Relaxed structures: Pm-3m RuAl(110) on Im-3m Fe(110)

4 cells of RuAl(110) on 9 of Fe(110), with [1-1-2] along [1-15]; the film is strained by +1.7% and +1.7% in the plane and −1.0% along its normal. The learned potential PET-MAD placed the film on the substrate, for up to three pairs of terminations. DFT then relaxed up to 6 Å on each side of the interface, with the rest of the substrate held and the rest of the film rigid, and the same atoms of each slab alone.

The interface (24 Al, 54 Fe and 24 Ru atoms), relaxed in r2SCAN+rVV10:
102
Lattice="-2.4725 -6.9932 0 7.4174 0 0 0 0 35.84" pbc="T T F"
Fe -1.648 -5.828 6.583
Fe 0.824 -5.828 6.583
Fe 3.297 -5.828 6.583
Fe 0 -3.497 6.583
Fe 2.472 -3.497 6.583
Fe 4.945 -3.497 6.583
Fe 1.648 -1.165 6.583
Fe 4.121 -1.165 6.583
Fe 6.593 -1.165 6.583
Fe -0.824 -4.662 8.602
Fe 1.648 -4.662 8.602
Fe 4.121 -4.662 8.602
Fe 0.824 -2.331 8.602
Fe 3.297 -2.331 8.602
Fe 5.769 -2.331 8.602
Fe 0 0 8.602
Fe 2.472 0 8.602
Fe 4.945 0 8.602
Fe -1.648 -5.828 10.62
Fe 0.824 -5.828 10.62
Fe 3.297 -5.828 10.62
Fe 0 -3.497 10.62
Fe 2.472 -3.497 10.62
Fe 4.945 -3.497 10.62
Fe 1.648 -1.165 10.62
Fe 4.121 -1.165 10.62
Fe 6.593 -1.165 10.62
Fe -0.822 -4.658 12.629
Fe 1.653 -4.665 12.63
Fe 4.124 -4.66 12.634
Fe 0.824 -2.321 12.628
Fe 3.296 -2.326 12.64
Fe 5.769 -2.325 12.639
Fe 0.004 0 12.643
Fe 2.477 -0.001 12.635
Fe 4.949 0 12.644
Fe -1.622 -5.81 14.638
Fe 0.83 -5.834 14.638
Fe 0.01 -3.472 14.618
Fe 2.46 -3.501 14.623
Fe 4.938 -3.489 14.64
Fe 3.315 -5.834 14.651
Fe 1.65 -1.159 14.657
Fe 4.116 -1.171 14.672
Fe 6.599 -1.146 14.67
Fe 1.698 -4.729 16.644
Fe -0.747 -4.548 16.639
Fe 0.083 -6.978 16.721
Fe -2.345 -6.905 16.691
Fe 4.177 -4.661 16.669
Fe 3.139 -2.402 16.678
Fe 0.692 -2.296 16.715
Fe 5.658 -2.286 16.68
Fe 4.988 -0.03 16.708
Ru -1.095 -5.471 18.791
Ru 1.568 -3.592 18.776
Ru 4.077 -1.829 18.801
Ru 6.398 -0.161 18.807
Al 1.447 -6.203 18.95
Al 1.52 -1.033 18.918
Al -0.906 -2.829 18.989
Al 3.954 -4.48 19.09
Al 0.259 -4.517 20.93
Al 5.192 -6.27 20.992
Ru 2.717 -5.385 20.997
Ru 5.227 -3.628 21.004
Al 2.758 -2.741 20.969
Ru 0.276 -1.886 20.97
Al 5.219 -1.007 21.002
Ru 2.737 -0.137 20.965
Ru 1.502 -3.633 23.048
Al 1.491 -6.256 23.073
Ru -0.968 -5.376 23.054
Al 3.972 -4.505 23.076
Al -0.957 -2.752 23.074
Ru 3.977 -1.88 23.067
Al 1.505 -1.007 23.065
Ru 6.446 -0.136 23.072
Al -2.206 -6.253 25.142
Al 0.267 -4.505 25.142
Al 2.739 -2.756 25.142
Al 5.212 -1.008 25.142
Ru 2.74 -5.379 25.159
Ru 5.212 -3.631 25.159
Ru 0.267 -1.882 25.159
Ru 2.74 -0.134 25.159
Al 1.504 -6.253 27.237
Ru -0.968 -5.379 27.202
Al 3.976 -4.505 27.237
Ru 1.504 -3.631 27.202
Al -0.969 -2.757 27.237
Ru 3.977 -1.882 27.202
Al 1.504 -1.008 27.237
Ru 6.449 -0.134 27.202
Al -2.203 -6.25 29.247
Al 0.269 -4.502 29.247
Al 2.742 -2.754 29.247
Al 5.214 -1.006 29.247
Ru 2.742 -5.377 29.274
Ru 5.215 -3.629 29.274
Ru 0.27 -1.881 29.274
Ru 2.742 -0.132 29.274

The strained slab of Pm-3m RuAl(110) alone (24 Al and 24 Ru atoms), relaxed in r2SCAN+rVV10:
48
Lattice="-2.4725 -6.9932 0 7.4174 0 0 0 0 24" pbc="T T F"
Al 1.52 -6.235 6.835
Ru -0.952 -5.361 6.793
Al 3.993 -4.487 6.835
Ru 1.52 -3.613 6.793
Al -0.952 -2.739 6.835
Ru 3.993 -1.865 6.793
Al 1.52 -0.99 6.835
Ru 6.465 -0.117 6.793
Al -2.188 -6.236 8.859
Ru 2.756 -5.362 8.893
Al 0.284 -4.488 8.859
Ru 5.229 -3.614 8.893
Al 2.757 -2.74 8.859
Ru 0.284 -1.865 8.893
Al 5.229 -0.991 8.859
Ru 2.756 -0.117 8.893
Ru -0.953 -5.362 10.945
Ru 1.52 -3.613 10.945
Ru 3.992 -1.865 10.945
Ru 6.465 -0.117 10.945
Al 1.52 -6.236 10.96
Al 3.992 -4.487 10.96
Al -0.953 -2.739 10.96
Al 1.52 -0.991 10.96
Al -2.189 -6.236 13.027
Ru 2.756 -5.362 13.044
Al 0.283 -4.488 13.027
Ru 5.228 -3.614 13.044
Al 2.756 -2.74 13.027
Ru 0.283 -1.865 13.044
Al 5.228 -0.991 13.027
Ru 2.756 -0.117 13.044
Al 1.52 -6.237 15.122
Ru -0.952 -5.362 15.087
Al 3.993 -4.488 15.122
Ru 1.521 -3.614 15.087
Al -0.952 -2.74 15.122
Ru 3.993 -1.866 15.087
Al 1.52 -0.992 15.122
Ru 6.466 -0.117 15.087
Al -2.187 -6.234 17.132
Al 0.286 -4.485 17.132
Al 2.758 -2.737 17.132
Al 5.231 -0.989 17.132
Ru 2.759 -5.361 17.159
Ru 5.231 -3.612 17.159
Ru 0.286 -1.864 17.159
Ru 2.759 -0.116 17.159
